Relaxed crystal structures

HfSe5 (Cmcm), relaxed in HSE06:
{"group": "Cmcm", "cell": {"a": 3.681, "b": 15.101, "c": 12.433}, "sites": [["Hf", "4c", 0, 0.1834, 0.25], ["Se", "4c", 0, 0.8146, 0.25], ["Se", "8f", 0, 0.2782, 0.0594], ["Se", "8f", 0, 0.4232, 0.655]]}

As16S17 (P1), relaxed in HSE06:
{"group": "P1", "cell": {"a": 7.24, "b": 8.375, "c": 19.321, "alpha": 79.61, "beta": 86.09, "gamma": 95.78}, "sites": [["As", "1a", 0, 0, 0], ["As", "1a", -0.0478, -0.0142, 0.4948], ["As", "1a", -0.0739, -0.0135, 0.6736], ["As", "1a", -0.0193, -0.0223, 0.1804], ["As", "1a", -0.1115, 0.6944, 0.6469], ["As", "1a", -0.0533, 0.6925, 0.1475], ["As", "1a", 0.0962, 0.452, 0.365], ["As", "1a", 0.213, 0.4656, 0.8588], ["As", "1a", 0.263, 0.9319, 0.5475], ["As", "1a", 0.3149, 0.9444, 0.0489], ["As", "1a", 0.4821, 0.6297, 0.7799], ["As", "1a", 0.4955, 0.7021, 0.2658], ["As", "1a", 0.4694, 0.4184, 0.2363], ["As", "1a", 0.5375, 0.3598, 0.7491], ["As", "1a", 0.595, 0.4043, 0.4155], ["As", "1a", 0.6683, 0.4083, 0.924], ["S", "1a", 0.2073, 0.7085, 0.314], ["S", "1a", 0.229, 0.0502, 0.6413], ["S", "1a", 0.2823, 0.0497, 0.1464], ["S", "1a", 0.1717, 0.3327, 0.2739], ["S", "1a", 0.234, 0.2799, 0.7884], ["S", "1a", 0.1805, 0.6783, 0.6074], ["S", "1a", 0.2384, 0.6855, 0.1041], ["S", "1a", 0.2876, 0.3747, 0.449], ["S", "1a", 0.36, 0.3784, 0.9543], ["S", "1a", 0.6886, 0.6582, 0.8559], ["S", "1a", 0.6623, 0.6645, 0.3592], ["S", "1a", 0.6266, 0.2879, 0.3204], ["S", "1a", 0.7026, 0.2634, 0.8379], ["S", "1a", 0.8325, 0.1189, 0.574], ["S", "1a", 0.8824, 0.1207, 0.084], ["S", "1a", 0.784, 0.7475, 0.5406], ["S", "1a", 0.8383, 0.7567, 0.0421]]}

As16S17 (P2), relaxed in HSE06:
{"group": "P2", "cell": {"a": 11.076, "b": 11.178, "c": 9.176, "beta": 101.84}, "sites": [["As", "2e", -0.0246, 0.149, 0.1292], ["As", "2e", 0.1738, 0.398, 0.0872], ["S", "2e", 0.1274, 0.2642, 0.2495], ["S", "2e", 0.1895, 0.2678, -0.0935], ["S", "1a", 0, 0.5034, 0], ["As", "2e", 0.4938, 0.6529, 0.187], ["As", "2e", 0.6393, 0.8164, 0.1247], ["S", "2e", 0.6855, 0.7353, -0.0789], ["S", "1c", 0.5, 0.5273, 0], ["S", "1c", 0.5, -0.0568, 0], ["As", "2e", -0.0091, 0.7815, 0.6855], ["As", "2e", 0.1373, 0.6178, 0.626], ["S", "2e", 0.1875, 0.6993, 0.4249], ["S", "1b", 0, 0.4915, 0.5], ["S", "1b", 0, 0.9074, 0.5], ["As", "2e", 0.5209, 0.1824, 0.6914], ["As", "2e", 0.6513, 0.0195, 0.5981], ["S", "2e", 0.6654, 0.1009, 0.3808], ["S", "1d", 0.5, 0.8931, 0.5], ["S", "1d", 0.5, 0.3087, 0.5]]}

Zr8O2N3 (C2/m), relaxed in HSE06:
{"group": "C2/m", "cell": {"a": 10.44, "b": 6.515, "c": 5.599, "beta": 90.78}, "sites": [["Zr", "4i", 0.1205, 0, 0.6721], ["Zr", "4i", 0.3797, 0, 0.3333], ["Zr", "8j", 0.1246, 0.2439, 0.1688], ["O", "4i", 0.2583, 0, 0.9951], ["N", "2a", 0, 0, 0], ["N", "4h", 0, 0.2472, 0.5]]}

Zr8O2N3 (R-3m), relaxed in HSE06:
{"group": "R-3m", "cell": {"a": 6.495, "c": 15.652}, "sites": [["Zr", "6c", 0, 0, 0.2447], ["Zr", "18h", 0.5015, 0.4985, 0.2472], ["O", "3a", 0, 0, 0], ["O", "3b", 0, 0, 0.5], ["N", "9d", 0.5, 0, 0.5]]}
